Relaxed surfaces of Pt2Ge (P-62m)

Miller indices refer to the conventional cell with roughly a = 6.7 Å, c = 3.5 Å. A slab's termination, or an adsorbate's site, needn't be the most stable one. Unless it was free, the lattice is the bulk crystal's, which may come from another functional.

A (11-21) slab (9 Ge and 18 Pt atoms), relaxed in RPBE with the first 14 atoms held:
27
Lattice="7.728 0 0 -1.3778 7.6041 0 0 0 20.4058" pbc="T T F"
Ge 5.262 6.302 5.964
Pt 0.518 0.62 6.158
Pt 2.355 2.821 6.412
Pt 5.111 3.763 6.388
Pt 2.791 5.7 6.388
Ge 2.96 0.279 6.607
Ge -0.253 2.963 6.607
Pt 5.551 0.918 7.034
Pt -0.087 5.626 7.034
Ge 3.315 3.969 8.334
Pt 5.006 5.995 8.503
Pt 0.512 0.613 8.941
Pt 3.349 1.381 8.869
Pt 0.761 3.541 8.869
Pt 5.648 3.209 9.22
Pt 2.151 6.13 9.22
Ge 5.553 0.437 9.613
Ge -0.56 5.542 9.613
Ge 1.66 1.988 11.025
Pt 3.34 4 10.971
Pt 6.889 1.517 11.355
Pt 0.264 7.049 11.355
Pt 5.193 6.219 11.581
Pt 4.022 1.175 11.651
Pt 0.44 4.167 11.651
Ge 5.692 3.689 11.792
Ge 2.615 6.258 11.792

A (11-21) slab with N added as an adsorbate (9 Ge, 1 N and 18 Pt atoms), relaxed in RPBE with the first 14 atoms held:
28
Lattice="7.728 0 0 -1.3778 7.6041 0 0 0 20.4058" pbc="T T F"
Ge 5.262 6.302 5.964
Pt 0.518 0.62 6.158
Pt 2.355 2.821 6.412
Pt 5.111 3.763 6.388
Pt 2.791 5.7 6.388
Ge 2.96 0.279 6.607
Ge -0.253 2.963 6.607
Pt 5.551 0.918 7.034
Pt -0.087 5.626 7.034
Ge 3.315 3.969 8.334
Pt 5.006 5.995 8.503
Pt 0.512 0.613 8.941
Pt 3.349 1.381 8.869
Pt 0.761 3.541 8.869
Pt 5.681 3.182 9.298
Pt 2.118 6.157 9.298
Ge 5.609 0.535 9.554
Ge -0.473 5.614 9.554
Ge 1.705 2.041 10.861
Pt 3.391 4.061 10.978
Pt 6.907 1.393 11.531
Pt 0.139 7.044 11.531
Pt 3.959 1.153 11.642
Pt 0.429 4.101 11.642
Pt 5.163 6.183 11.789
Ge 5.691 3.617 11.858
Ge 2.545 6.245 11.858
N 6.281 7.521 12.705

A (11-21) slab with N added as an adsorbate (9 Ge, 1 N and 18 Pt atoms), relaxed in RPBE with the first 13 atoms held:
28
Lattice="7.728 0 0 -1.3778 7.6041 0 0 0 20.4058" pbc="T T F"
Ge 5.679 3.691 6.087
Ge 2.619 6.246 6.087
Pt 3.983 1.153 6.251
Pt 0.425 4.125 6.251
Pt 5.183 6.206 6.321
Pt 6.841 1.493 6.565
Pt 0.249 6.997 6.565
Ge 1.628 1.949 6.878
Pt 3.317 3.971 6.9
Ge 5.521 0.442 8.334
Ge -0.549 5.512 8.334
Pt 5.606 3.221 8.638
Pt 2.17 6.09 8.638
Pt 0.545 0.654 8.922
Pt 0.775 3.507 9.017
Pt 3.264 1.364 9.185
Ge 3.358 4.009 9.471
Pt 5.078 6.036 9.497
Ge 7.107 2.561 10.876
Pt 5.379 0.688 11.037
Pt -0.189 5.166 11.354
Ge 2.902 0.468 11.506
Pt 2.19 2.98 11.47
Pt 4.981 3.753 11.474
Pt 2.58 5.787 11.627
Pt 0.467 0.466 11.693
Ge 5.171 6.2 12.116
N 1.34 4.508 12.481

A (11-21) slab (9 Ge and 18 Pt atoms), relaxed in RPBE with the first 13 atoms held:
27
Lattice="7.728 0 0 -1.3778 7.6041 0 0 0 20.4058" pbc="T T F"
Ge 5.679 3.691 6.087
Ge 2.619 6.246 6.087
Pt 3.983 1.153 6.251
Pt 0.425 4.125 6.251
Pt 5.183 6.206 6.321
Pt 6.841 1.493 6.565
Pt 0.249 6.997 6.565
Ge 1.628 1.949 6.878
Pt 3.317 3.971 6.9
Ge 5.521 0.442 8.334
Ge -0.549 5.512 8.334
Pt 5.606 3.221 8.638
Pt 2.17 6.09 8.638
Pt 0.553 0.664 8.94
Pt 3.299 1.319 9.123
Pt 0.713 3.481 9.115
Pt 5.034 6.026 9.426
Ge 3.337 3.996 9.497
Pt 5.575 0.95 10.856
Pt -0.053 5.645 10.855
Ge 2.973 0.269 11.377
Pt 2.365 2.839 11.439
Ge -0.271 2.961 11.364
Pt 5.097 3.773 11.512
Pt 2.811 5.694 11.511
Pt 0.528 0.621 11.748
Ge 5.279 6.307 11.96

A (11-21) slab (12 Ge and 24 Pt atoms), relaxed in RPBE with the first 18 atoms held:
36
Lattice="7.728 0 0 -1.3778 7.6041 0 0 0 22.8801" pbc="T T F"
Ge 5.521 0.442 9.584
Ge -0.549 5.512 9.584
Pt 5.606 3.221 9.888
Pt 2.17 6.09 9.888
Pt 0.512 0.613 10.215
Pt 3.349 1.381 10.287
Pt 0.761 3.541 10.287
Pt 5.006 5.995 10.653
Ge 3.315 3.969 10.821
Ge 7.179 2.427 12.059
Ge 1.108 7.497 12.059
Pt 5.205 0.471 12.362
Pt -0.465 5.205 12.362
Pt 2.17 2.598 12.689
Pt 5.006 3.365 12.762
Pt 2.419 5.526 12.762
Pt 0.313 0.375 13.127
Ge 4.972 5.954 13.296
Ge 5.67 3.698 7.294
Ge 2.628 6.239 7.294
Pt 3.995 1.143 7.507
Pt 0.412 4.135 7.507
Pt 5.195 6.221 7.688
Pt 6.833 1.518 7.822
Pt 0.276 6.995 7.822
Ge 1.625 1.945 8.007
Pt 3.308 3.961 8.15
Pt 2.961 0.011 14.603
Pt -0.517 2.915 14.603
Ge 4.622 2.274 15.053
Ge 1.414 4.953 15.053
Pt 5.854 0.115 15.196
Pt 4.015 4.808 15.216
Pt -0.931 5.781 15.196
Pt 2.18 2.611 15.474
Ge 0.586 0.702 15.7

A (11-21) slab (12 Ge and 24 Pt atoms), relaxed in RPBE with the first 18 atoms held:
36
Lattice="7.728 0 0 -1.3778 7.6041 0 0 0 22.8801" pbc="T T F"
Ge 0.586 0.702 5.93
Pt 2.18 2.611 6.157
Pt 5.854 0.115 6.434
Pt 4.015 4.808 6.414
Pt -0.931 5.781 6.434
Ge 4.622 2.274 6.577
Ge 1.414 4.953 6.577
Pt 2.961 0.011 7.027
Pt -0.517 2.915 7.027
Ge 4.972 5.954 8.334
Pt 0.313 0.375 8.503
Pt 2.17 2.598 8.941
Pt 5.006 3.365 8.869
Pt 2.419 5.526 8.869
Pt 5.205 0.471 9.268
Pt -0.465 5.205 9.268
Ge 7.179 2.427 9.571
Ge 1.108 7.497 9.571
Ge 3.276 3.923 10.789
Pt 4.937 5.912 10.959
Pt 0.453 0.543 11.447
Pt 3.198 1.386 11.381
Pt 0.794 3.394 11.381
Pt 5.549 3.137 11.727
Pt 2.097 6.02 11.727
Ge 5.459 0.421 11.934
Ge -0.559 5.447 11.934
Pt 3.225 3.861 13.467
Ge 1.522 1.823 13.706
Pt 6.711 1.425 13.788
Pt 0.205 6.858 13.788
Pt 5.119 6.13 13.921
Pt 3.906 1.036 14.095
Pt 0.323 4.029 14.095
Ge 5.595 3.639 14.309
Ge 2.583 6.154 14.309

A (11-21) slab with O added as an adsorbate (12 Ge, 1 O and 24 Pt atoms), relaxed in RPBE with the first 18 atoms held:
37
Lattice="7.728 0 0 -1.3778 7.6041 0 0 0 22.8801" pbc="T T F"
Ge 0.586 0.702 5.93
Pt 2.18 2.611 6.157
Pt 5.854 0.115 6.434
Pt 4.015 4.808 6.414
Pt -0.931 5.781 6.434
Ge 4.622 2.274 6.577
Ge 1.414 4.953 6.577
Pt 2.961 0.011 7.027
Pt -0.517 2.915 7.027
Ge 4.972 5.954 8.334
Pt 0.313 0.375 8.503
Pt 2.17 2.598 8.941
Pt 5.006 3.365 8.869
Pt 2.419 5.526 8.869
Pt 5.205 0.471 9.268
Pt -0.465 5.205 9.268
Ge 7.179 2.427 9.571
Ge 1.108 7.497 9.571
Ge 3.233 3.942 10.811
Pt 4.914 5.892 10.98
Pt 3.163 1.422 11.344
Pt 0.459 0.468 11.473
Pt 0.73 3.352 11.47
Pt 5.529 3.135 11.747
Ge -0.496 5.49 11.805
Pt 2.076 5.968 11.843
Ge 5.471 0.451 11.863
Pt 3.268 3.681 13.518
Ge 1.54 1.675 13.587
Pt 6.643 1.416 13.81
Pt -0.064 6.812 13.838
Pt 3.897 0.706 13.926
Pt 4.971 6.135 14.059
Pt 0.473 3.745 14.349
Ge 5.715 3.756 14.252
Ge 2.536 5.91 14.458
O 0.98 5.545 15.408

A (11-21) slab with O added as an adsorbate (12 Ge, 1 O and 24 Pt atoms), relaxed in RPBE with the first 18 atoms held:
37
Lattice="7.728 0 0 -1.3778 7.6041 0 0 0 22.8801" pbc="T T F"
Ge 5.67 3.698 6.044
Ge 2.628 6.239 6.044
Pt 3.995 1.143 6.257
Pt 0.412 4.135 6.257
Pt 5.195 6.221 6.438
Pt 6.833 1.518 6.572
Pt 0.276 6.995 6.572
Ge 1.625 1.945 6.757
Pt 3.308 3.961 6.9
Ge 5.521 0.442 8.334
Ge -0.549 5.512 8.334
Pt 5.606 3.221 8.638
Pt 2.17 6.09 8.638
Pt 0.512 0.613 8.965
Pt 3.349 1.381 9.037
Pt 0.761 3.541 9.037
Pt 5.006 5.995 9.403
Ge 3.315 3.969 9.571
Pt 0.031 6.023 10.695
Ge -0.392 2.458 10.91
Pt 5.534 0.659 10.98
Ge 2.988 0.366 11.322
Pt 2.194 2.82 11.494
Pt 2.737 5.633 11.468
Pt 5.115 3.471 11.614
Ge 5.426 6.135 11.887
Pt 0.619 0.547 12.355
Pt -0.479 2.902 13.472
Ge 1.666 4.558 13.565
Pt 1.85 7.177 13.695
Pt 4.216 5.117 13.835
Pt -0.618 5.61 13.751
Pt 5.799 0.362 13.882
Ge 4.704 2.572 13.975
Pt 2.229 2.194 14.156
Ge 0.298 0.143 14.955
O 1.452 1.125 15.869

A (11-21) slab with O added as an adsorbate (12 Ge, 1 O and 24 Pt atoms), relaxed in RPBE with the first 18 atoms held:
37
Lattice="7.728 0 0 -1.3778 7.6041 0 0 0 22.8801" pbc="T T F"
Ge 5.67 3.698 6.044
Ge 2.628 6.239 6.044
Pt 3.995 1.143 6.257
Pt 0.412 4.135 6.257
Pt 5.195 6.221 6.438
Pt 6.833 1.518 6.572
Pt 0.276 6.995 6.572
Ge 1.625 1.945 6.757
Pt 3.308 3.961 6.9
Ge 5.521 0.442 8.334
Ge -0.549 5.512 8.334
Pt 5.606 3.221 8.638
Pt 2.17 6.09 8.638
Pt 0.512 0.613 8.965
Pt 3.349 1.381 9.037
Pt 0.761 3.541 9.037
Pt 5.006 5.995 9.403
Ge 3.315 3.969 9.571
Ge 7.117 2.402 10.708
Ge 1.095 7.431 10.708
Pt 5.247 0.582 11.098
Pt -0.363 5.267 11.098
Pt 2.256 2.702 11.423
Pt 5.031 3.425 11.586
Pt 2.473 5.561 11.586
Pt 0.425 0.509 11.935
Ge 5.123 6.134 11.937
Pt 3.132 0.276 13.21
Pt -0.287 3.131 13.21
Pt 5.839 0.23 13.949
Pt 4.186 5.013 13.881
Pt -0.815 5.786 13.949
Ge 4.918 2.508 13.955
Ge 1.591 5.286 13.955
Pt 2.452 2.936 14.221
Ge 0.909 1.088 14.321
O 6.275 7.514 15.291

A (11-21) slab (12 Ge and 24 Pt atoms), relaxed in RPBE with the first 18 atoms held:
36
Lattice="7.728 0 0 -1.3778 7.6041 0 0 0 22.8801" pbc="T T F"
Ge 5.67 3.698 6.044
Ge 2.628 6.239 6.044
Pt 3.995 1.143 6.257
Pt 0.412 4.135 6.257
Pt 5.195 6.221 6.438
Pt 6.833 1.518 6.572
Pt 0.276 6.995 6.572
Ge 1.625 1.945 6.757
Pt 3.308 3.961 6.9
Ge 5.521 0.442 8.334
Ge -0.549 5.512 8.334
Pt 5.606 3.221 8.638
Pt 2.17 6.09 8.638
Pt 0.512 0.613 8.965
Pt 3.349 1.381 9.037
Pt 0.761 3.541 9.037
Pt 5.006 5.995 9.403
Ge 3.315 3.969 9.571
Pt 5.609 0.798 10.847
Pt -0.215 5.661 10.847
Ge 2.838 0.168 11.096
Ge -0.341 2.823 11.096
Pt 2.284 2.735 11.419
Pt 5.056 3.47 11.624
Pt 2.513 5.594 11.624
Ge 5.166 6.187 11.932
Pt 0.512 0.613 12.002
Pt 7.149 2.932 13.617
Pt 1.61 7.557 13.617
Pt 5.829 0.185 13.83
Pt -0.857 5.769 13.83
Ge 4.623 2.358 13.902
Pt 4.101 4.911 13.857
Ge 1.496 4.97 13.902
Pt 2.187 2.619 14.211
Ge 0.574 0.687 14.596

A (11-21) slab with OH added as an adsorbate (12 Ge, 1 H, 1 O and 24 Pt atoms), relaxed in RPBE with the first 18 atoms held:
38
Lattice="7.728 0 0 -1.3778 7.6041 0 0 0 22.8801" pbc="T T F"
Ge 5.67 3.698 6.044
Ge 2.628 6.239 6.044
Pt 3.995 1.143 6.257
Pt 0.412 4.135 6.257
Pt 5.195 6.221 6.438
Pt 6.833 1.518 6.572
Pt 0.276 6.995 6.572
Ge 1.625 1.945 6.757
Pt 3.308 3.961 6.9
Ge 5.521 0.442 8.334
Ge -0.549 5.512 8.334
Pt 5.606 3.221 8.638
Pt 2.17 6.09 8.638
Pt 0.512 0.613 8.965
Pt 3.349 1.381 9.037
Pt 0.761 3.541 9.037
Pt 5.006 5.995 9.403
Ge 3.315 3.969 9.571
Pt 5.847 1.029 10.704
Ge 1.16 7.593 10.851
Pt -0.359 5.499 10.963
Ge -0.174 2.948 11.292
Pt 2.424 2.611 11.445
Pt 5.095 3.586 11.564
Pt 2.436 5.632 11.63
Ge 5.01 6.335 11.911
Pt 0.481 0.619 12.126
Pt 2.958 0.202 13.498
Ge 4.45 2.375 13.737
Pt 5.836 0.276 13.847
Pt 6.955 3.106 13.775
Pt 4.079 4.968 13.832
Pt -0.921 5.905 13.86
Ge 1.49 5.288 13.995
Pt 2.026 2.876 14.162
Ge 0.462 0.934 14.736
O 0.554 0.787 16.553
H -1.064 7.484 16.815

A (11-21) slab with OH added as an adsorbate (12 Ge, 1 H, 1 O and 24 Pt atoms), relaxed in RPBE with the first 18 atoms held:
38
Lattice="7.728 0 0 -1.3778 7.6041 0 0 0 22.8801" pbc="T T F"
Ge 0.586 0.702 5.93
Pt 2.18 2.611 6.157
Pt 5.854 0.115 6.434
Pt 4.015 4.808 6.414
Pt -0.931 5.781 6.434
Ge 4.622 2.274 6.577
Ge 1.414 4.953 6.577
Pt 2.961 0.011 7.027
Pt -0.517 2.915 7.027
Ge 4.972 5.954 8.334
Pt 0.313 0.375 8.503
Pt 2.17 2.598 8.941
Pt 5.006 3.365 8.869
Pt 2.419 5.526 8.869
Pt 5.205 0.471 9.268
Pt -0.465 5.205 9.268
Ge 7.179 2.427 9.571
Ge 1.108 7.497 9.571
Ge 3.159 3.911 10.869
Pt 4.785 5.904 10.922
Pt 3.211 1.338 11.398
Pt 0.474 0.46 11.547
Pt 0.693 3.308 11.463
Pt 1.736 5.992 11.657
Ge 5.612 0.664 11.775
Ge -0.728 5.461 11.927
Pt 5.335 3.284 12.061
Pt 2.827 3.824 13.55
Ge 1.051 1.82 13.747
Pt 3.81 6.498 13.692
Pt 6.293 1.396 14.007
Pt 3.366 0.984 14.089
Pt -0.3 4.039 14.059
Pt -1.132 6.742 14.167
Ge 1.364 6.082 14.252
Ge 5.05 4.498 14.708
O 4.746 4.227 16.486
H 5.584 4.041 16.945

A (11-21) slab (12 Ge and 24 Pt atoms), relaxed in RPBE with the first 18 atoms held:
36
Lattice="7.728 0 0 -1.3778 7.6041 0 0 0 22.8801" pbc="T T F"
Ge 0.586 0.702 5.93
Pt 2.18 2.611 6.157
Pt 5.854 0.115 6.434
Pt 4.015 4.808 6.414
Pt -0.931 5.781 6.434
Ge 4.622 2.274 6.577
Ge 1.414 4.953 6.577
Pt 2.961 0.011 7.027
Pt -0.517 2.915 7.027
Ge 4.972 5.954 8.334
Pt 0.313 0.375 8.503
Pt 2.17 2.598 8.941
Pt 5.006 3.365 8.869
Pt 2.419 5.526 8.869
Pt 5.205 0.471 9.268
Pt -0.465 5.205 9.268
Ge 7.179 2.427 9.571
Ge 1.108 7.497 9.571
Ge 3.231 3.901 10.805
Pt 5.004 5.854 10.993
Pt 3.064 1.382 11.398
Pt 0.627 3.515 11.431
Pt 0.317 0.67 11.555
Pt 5.466 3.045 11.739
Ge -0.364 5.787 11.808
Pt 2.178 5.999 11.759
Ge 5.388 0.387 11.901
Pt 3.122 3.514 13.476
Ge 1.341 1.587 13.793
Pt 6.418 1.358 13.923
Pt 4.502 6.121 13.942
Pt 3.647 0.507 13.987
Pt -0.501 6.673 14.095
Ge 5.575 3.849 14.152
Pt 0.305 3.835 14.261
Ge 1.979 5.687 14.41

A (11-21) slab with O added as an adsorbate (12 Ge, 1 O and 24 Pt atoms), relaxed in RPBE with the first 18 atoms held:
37
Lattice="7.728 0 0 -1.3778 7.6041 0 0 0 22.8801" pbc="T T F"
Ge 5.67 3.698 6.044
Ge 2.628 6.239 6.044
Pt 3.995 1.143 6.257
Pt 0.412 4.135 6.257
Pt 5.195 6.221 6.438
Pt 6.833 1.518 6.572
Pt 0.276 6.995 6.572
Ge 1.625 1.945 6.757
Pt 3.308 3.961 6.9
Ge 5.521 0.442 8.334
Ge -0.549 5.512 8.334
Pt 5.606 3.221 8.638
Pt 2.17 6.09 8.638
Pt 0.512 0.613 8.965
Pt 3.349 1.381 9.037
Pt 0.761 3.541 9.037
Pt 5.006 5.995 9.403
Ge 3.315 3.969 9.571
Pt 5.81 1.042 10.708
Ge 1.011 7.503 10.723
Pt -0.439 5.372 11.197
Ge -0.2 2.858 11.25
Pt 2.39 2.577 11.443
Pt 5.021 3.615 11.53
Pt 2.388 5.629 11.595
Ge 4.977 6.352 11.887
Pt 0.441 0.575 12.189
Pt 2.989 0.354 13.275
Pt 5.75 0.467 13.672
Ge 4.359 2.517 13.731
Pt 6.829 3.289 13.744
Pt 4.072 5.093 13.814
Ge 1.569 5.521 14.034
Pt -0.846 5.974 14.085
Pt 1.981 3.066 14.15
Ge 0.336 1.285 14.658
O -0.93 7.409 15.637

A (11-21) slab (12 Ge and 24 Pt atoms), relaxed in RPBE with the first 18 atoms held:
36
Lattice="7.728 0 0 -1.3778 7.6041 0 0 0 22.8801" pbc="T T F"
Ge 5.67 3.698 6.044
Ge 2.628 6.239 6.044
Pt 3.995 1.143 6.257
Pt 0.412 4.135 6.257
Pt 5.195 6.221 6.438
Pt 6.833 1.518 6.572
Pt 0.276 6.995 6.572
Ge 1.625 1.945 6.757
Pt 3.308 3.961 6.9
Ge 5.521 0.442 8.334
Ge -0.549 5.512 8.334
Pt 5.606 3.221 8.638
Pt 2.17 6.09 8.638
Pt 0.512 0.613 8.965
Pt 3.349 1.381 9.037
Pt 0.761 3.541 9.037
Pt 5.006 5.995 9.403
Ge 3.315 3.969 9.571
Pt 5.806 1.012 10.716
Ge 1.171 7.597 10.855
Pt -0.369 5.511 10.979
Ge -0.2 2.951 11.267
Pt 2.401 2.634 11.445
Pt 5.078 3.584 11.567
Pt 2.429 5.611 11.624
Ge 5.008 6.325 11.922
Pt 0.464 0.634 12.086
Pt 2.952 0.172 13.45
Ge 4.442 2.379 13.738
Pt 6.968 3.057 13.734
Pt 5.803 0.275 13.832
Pt 4.071 4.973 13.837
Pt -0.901 5.863 13.872
Ge 1.495 5.227 13.987
Pt 2.024 2.814 14.192
Ge 0.499 0.83 14.644
